Relaxed crystal structures

LuRu3Ge2 (P6/mmm), relaxed in r2SCAN:
{"group": "P6/mmm", "cell": {"a": 5.507, "c": 3.791}, "sites": [["Lu", "1a", 0, 0, 0], ["Ge", "2c", "1/3", "2/3", 0], ["Ru", "3g", 0.5, 0, 0.5]]}

Lu2Mo2Ni15 (R-3m), relaxed in r2SCAN:
{"group": "R-3m", "cell": {"a": 8.221, "c": 12.155}, "sites": [["Lu", "6c", 0, 0, 0.3462], ["Mo", "6c", 0, 0, 0.0936], ["Ni", "9d", 0.5, 0, 0.5], ["Ni", "18f", 0.3074, 0, 0], ["Ni", "18h", 0.4989, 0.5011, 0.1581]]}

Lu2Ni6Zn11 (R-3m), no spin, relaxed in r2SCAN:
{"group": "R-3m", "cell": {"a": 8.6, "c": 12.372}, "sites": [["Lu", "6c", 0, 0, 0.3666], ["Zn", "6c", 0, 0, 0.111], ["Zn", "9d", 0.5, 0, 0.5], ["Zn", "18f", 0.3204, 0, 0], ["Ni", "18h", 0.4982, 0.5018, 0.1618]]}

Lu2Ni6Zn11 (R32), relaxed in r2SCAN:
{"group": "R32", "cell": {"a": 8.506, "c": 12.582}, "sites": [["Lu", "6c", 0, 0, 0.3369], ["Zn", "6c", 0, 0, 0.1007], ["Ni", "9e", 0.5035, 0, 0.5], ["Ni", "9d", 0.2998, 0, 0], ["Zn", "9d", 0.713, 0, 0], ["Zn", "18f", 0.5062, 0.5025, 0.1498]]}
